Relaxed crystal structures

La6RhIr2 (C2/c), relaxed in r2SCAN:
{"group": "C2/c", "cell": {"a": 13.502, "b": 12.575, "c": 7.185, "beta": 101.71}, "sites": [["La", "8f", 0.1209, 0.0814, 0.1244], ["La", "8f", 0.1285, 0.2582, 0.617], ["La", "8f", 0.131, 0.4329, 0.1272], ["Rh", "4e", 0, 0.6004, 0.25], ["Ir", "8f", 0.2329, 0.0853, 0.4956]]}

La2PF2 (P-3m1), relaxed in r2SCAN:
{"group": "P-3m1", "cell": {"a": 4.141, "c": 7.035}, "sites": [["La", "2d", "1/3", "2/3", 0.2423], ["F", "2d", "1/3", "2/3", 0.604], ["P", "1a", 0, 0, 0]]}

La2PF2 (P-3m1), relaxed in PBEsol:
{"group": "P-3m1", "cell": {"a": 4.079, "c": 7.001}, "sites": [["La", "2d", "1/3", "2/3", 0.2417], ["F", "2d", "1/3", "2/3", 0.6042], ["P", "1a", 0, 0, 0]]}

La2AsF2 (P-3m1), relaxed in r2SCAN:
{"group": "P-3m1", "cell": {"a": 4.209, "c": 7.075}, "sites": [["La", "2d", "1/3", "2/3", 0.2503], ["F", "2d", "1/3", "2/3", 0.6052], ["As", "1a", 0, 0, 0]]}

La3Se2F2 (R-3m), relaxed in r2SCAN:
{"group": "R-3m", "cell": {"a": 4.21, "c": 32.024}, "sites": [["La", "3a", 0, 0, 0], ["La", "6c", 0, 0, 0.2189], ["Se", "6c", 0, 0, 0.3914], ["F", "6c", 0, 0, 0.141]]}

La5O4Se2F2 (R-3m), relaxed in r2SCAN:
{"group": "R-3m", "cell": {"a": 4.091, "c": 53.038}, "sites": [["La", "3a", 0, 0, 0], ["La", "6c", 0, 0, 0.4085], ["La", "6c", 0, 0, 0.1321], ["Se", "6c", 0, 0, 0.2974], ["O", "6c", 0, 0, 0.0871], ["O", "6c", 0, 0, 0.4537], ["F", "6c", 0, 0, 0.181]]}

La3S2F2 (R-3m), relaxed in r2SCAN:
{"group": "R-3m", "cell": {"a": 4.112, "c": 31.079}, "sites": [["La", "3a", 0, 0, 0], ["La", "6c", 0, 0, 0.2236], ["S", "6c", 0, 0, 0.3899], ["F", "6c", 0, 0, 0.1422]]}

La8O10F3 (R-3m), relaxed in r2SCAN:
{"group": "R-3m", "cell": {"a": 4.013, "c": 73.927}, "sites": [["La", "6c", 0, 0, 0.3542], ["La", "6c", 0, 0, 0.2727], ["La", "6c", 0, 0, 0.4335], ["La", "6c", 0, 0, 0.1919], ["O", "6c", 0, 0, 0.308], ["O", "6c", 0, 0, 0.3858], ["O", "6c", 0, 0, 0.0803], ["O", "6c", 0, 0, 0.2247], ["O", "6c", 0, 0, 0.4661], ["F", "3a", 0, 0, 0], ["F", "6c", 0, 0, 0.1565]]}

La6As2PF6 (P-31m), relaxed in r2SCAN:
{"group": "P-31m", "cell": {"a": 7.258, "c": 7.047}, "sites": [["La", "6k", 0.3212, 0, 0.2495], ["F", "6k", 0.3431, 0, 0.6069], ["P", "1a", 0, 0, 0], ["As", "2c", "1/3", "2/3", 0]]}

La4IrP2F2 (R-3m), relaxed in r2SCAN:
{"group": "R-3m", "cell": {"a": 4.202, "c": 42}, "sites": [["Ir", "3a", 0, 0, 0], ["La", "6c", 0, 0, 0.2941], ["La", "6c", 0, 0, 0.1239], ["P", "6c", 0, 0, 0.4195], ["F", "6c", 0, 0, 0.1839]]}

La4CuGaP2F2 (P63/mmc), relaxed in r2SCAN:
{"group": "P6_3/mmc", "cell": {"a": 4.234, "c": 29.512}, "sites": [["La", "4f", "1/3", "2/3", 0.1778], ["La", "4f", "1/3", "2/3", 0.5606], ["Cu", "2b", 0, 0, 0.25], ["Ga", "2d", "1/3", "2/3", 0.75], ["P", "4e", 0, 0, 0.1151], ["F", "4f", "1/3", "2/3", 0.0245]]}

La4CuGaAs2F2 (P63/mmc), relaxed in r2SCAN:
{"group": "P6_3/mmc", "cell": {"a": 4.317, "c": 29.403}, "sites": [["La", "4f", "1/3", "2/3", 0.1821], ["La", "4f", "1/3", "2/3", 0.5601], ["Cu", "2b", 0, 0, 0.25], ["Ga", "2d", "1/3", "2/3", 0.75], ["As", "4e", 0, 0, 0.1158], ["F", "4f", "1/3", "2/3", 0.0243]]}

La4CuAlAs2F2 (P63/mmc), relaxed in r2SCAN:
{"group": "P6_3/mmc", "cell": {"a": 4.292, "c": 30.081}, "sites": [["La", "4f", "1/3", "2/3", 0.1777], ["La", "4f", "1/3", "2/3", 0.5588], ["Cu", "2b", 0, 0, 0.25], ["Al", "2d", "1/3", "2/3", 0.75], ["As", "4e", 0, 0, 0.1142], ["F", "4f", "1/3", "2/3", 0.024]]}

La4CuGaAs2F2 (P63/mmc), relaxed in PBEsol:
{"group": "P6_3/mmc", "cell": {"a": 4.235, "c": 29.366}, "sites": [["La", "4f", "1/3", "2/3", 0.1802], ["La", "4f", "1/3", "2/3", 0.5597], ["Cu", "2b", 0, 0, 0.25], ["Ga", "2d", "1/3", "2/3", 0.75], ["As", "4e", 0, 0, 0.1165], ["F", "4f", "1/3", "2/3", 0.0246]]}

La4CuGaAs2F2 (P-6m2), relaxed in r2SCAN:
{"group": "P-6m2", "cell": {"a": 4.259, "c": 30.023}, "sites": [["Cu", "1a", 0, 0, 0], ["Cu", "1e", "2/3", "1/3", 0], ["Ga", "1b", 0, 0, 0.5], ["Ga", "1d", "1/3", "2/3", 0.5], ["La", "2h", "1/3", "2/3", 0.0679], ["As", "2g", 0, 0, 0.132], ["La", "2i", "2/3", "1/3", 0.1882], ["F", "2h", "1/3", "2/3", 0.2231], ["F", "2i", "2/3", "1/3", 0.2713], ["La", "2h", "1/3", "2/3", 0.3067], ["As", "2g", 0, 0, 0.3624], ["La", "2i", "2/3", "1/3", 0.4249]]}

La4CuGaAs2F2 (C2/m), relaxed in r2SCAN:
{"group": "C2/m", "cell": {"a": 7.402, "b": 4.26, "c": 30.259, "beta": 98.31}, "sites": [["Cu", "4i", 0.3346, 0, 0.9995], ["La", "4i", 0.0793, 0, 0.0673], ["As", "4i", 0.4494, 0, 0.1318], ["La", "4i", 0.8158, 0, 0.1878], ["F", "4i", 0.1696, 0, 0.2228], ["F", "4i", 0.8651, 0, 0.2709], ["La", "4i", 0.2195, 0, 0.3067], ["As", "4i", 0.5853, 0, 0.3622], ["La", "4i", 0.9555, 0, 0.425], ["Ga", "4i", 0.3308, 0, 0.4956]]}
